Relaxed surfaces of MnPd (P4/mmm)

Miller indices refer to the conventional cell with roughly a = 2.9 Å, c = 3.6 Å. A slab's termination, or an adsorbate's site, needn't be the most stable one. Unless it was free, the lattice is the bulk crystal's, which may come from another functional.

A (101) slab (10 Mn and 10 Pd atoms), relaxed in r2SCAN:
20
Lattice="5.4181 0 0 2.4262 4.8446 0 0 0 23.2366" pbc="T T F"
Mn 3.851 2.378 7.102
Mn 7.773 4.801 7.102
Pd 6.543 2.368 7.198
Pd 5.047 4.79 7.198
Mn 1.486 0.917 9.359
Pd 4.203 0.923 9.381
Pd 2.707 3.345 9.381
Mn 5.408 3.34 9.359
Mn 2.992 1.848 11.618
Pd 5.701 1.848 11.618
Pd 4.205 4.27 11.618
Mn 6.914 4.27 11.618
Mn 0.576 0.356 13.878
Pd 3.276 0.35 13.856
Pd 1.78 2.773 13.856
Mn 4.498 2.778 13.878
Pd 4.859 1.328 16.039
Pd 3.363 3.75 16.039
Mn 2.133 1.317 16.134
Mn 6.055 3.739 16.134

A (110) slab (6 Mn and 6 Pd atoms), relaxed in r2SCAN:
12
Lattice="3.6257 0 0 0 4.0262 0 0 0 24.3456" pbc="T T F"
Mn 0 0 7.118
Pd 1.813 2.013 7.217
Mn 0 2.013 9.143
Pd 1.813 0 9.153
Mn 0 0 11.169
Pd 1.813 2.013 11.162
Pd 1.813 0 13.184
Mn 0 2.013 13.177
Mn 0 0 15.204
Pd 1.813 2.013 15.193
Pd 1.813 0 17.129
Mn 0 2.013 17.225

A (211) slab (18 Mn and 18 Pd atoms), relaxed in r2SCAN:
36
Lattice="5.4181 0 0 -1.8604 9.03 0 0 0 25.0916" pbc="T T F"
Mn 1.447 0.33 7.184
Pd 4.14 0.366 7.296
Mn 4.502 2.776 8.319
Mn 3.511 7.241 8.299
Pd 1.792 2.651 8.408
Pd 0.766 7.286 8.372
Mn 2.035 5.13 9.441
Pd -0.683 5.153 9.498
Pd 0.27 0.617 9.571
Mn 2.983 0.613 9.577
Mn 0.557 3.051 10.733
Pd 3.277 3.058 10.741
Mn -0.366 7.536 10.73
Pd 2.357 7.524 10.741
Pd 1.769 0.938 11.95
Pd 0.857 5.433 11.934
Mn 3.564 5.439 11.923
Mn 4.478 0.93 11.96
Pd -1.568 7.838 13.142
Mn 1.141 7.846 13.131
Pd -0.656 3.343 13.157
Mn 2.055 3.337 13.169
Pd 3.262 1.252 14.35
Mn 0.567 1.24 14.361
Mn -0.355 5.725 14.358
Pd 2.343 5.718 14.35
Pd -0.068 8.159 15.52
Mn 2.636 8.164 15.514
Pd 0.885 3.623 15.593
Mn 3.585 3.646 15.65
Pd 4.854 1.49 16.719
Pd 3.828 6.124 16.683
Mn 2.109 1.535 16.792
Mn 1.118 6 16.772
Pd 1.48 8.41 17.795
Mn -1.245 8.446 17.908

A (212) slab (22 Mn and 22 Pd atoms), relaxed in r2SCAN:
44
Lattice="6.7503 0 0 3.8948 8.3567 0 0 0 25.741" pbc="T T F"
Pd 4.556 2.232 7.302
Mn 6.676 3.787 7.696
Mn 8.599 7.977 7.699
Pd 6.917 1.131 8.246
Pd 8.859 5.316 8.257
Mn 2.362 2.688 8.649
Mn 4.324 6.875 8.639
Pd 2.587 0.077 9.214
Pd 4.554 4.285 9.211
Mn 6.726 5.827 9.659
Mn 4.784 1.626 9.754
Pd 6.982 3.178 10.272
Pd 8.915 7.332 10.266
Mn 0.444 0.508 10.778
Mn 2.402 4.682 10.782
Pd 2.618 2.052 11.321
Pd 4.578 6.228 11.296
Mn 4.796 3.58 11.823
Mn 6.745 7.759 11.806
Pd 6.979 5.117 12.331
Pd 5.021 0.927 12.352
Mn 7.194 2.466 12.868
Mn 9.162 6.637 12.872
Pd 2.627 3.986 13.409
Pd 4.584 8.176 13.388
Mn 2.86 1.344 13.934
Mn 4.809 5.523 13.917
Pd 5.028 2.875 14.444
Pd 6.988 7.05 14.419
Mn 5.267 0.238 14.962
Mn 7.204 4.42 14.958
Pd 7.441 1.771 15.474
Pd 9.374 5.925 15.467
Mn 4.822 7.477 15.985
Mn 2.88 3.276 16.081
Pd 3.124 0.669 16.525
Pd 5.052 4.818 16.528
Mn 5.281 2.228 17.101
Mn 7.244 6.415 17.091
Pd 7.497 3.787 17.483
Pd 9.439 7.972 17.494
Mn 1.007 1.126 18.04
Mn 2.93 5.316 18.044
Pd 5.05 6.871 18.438
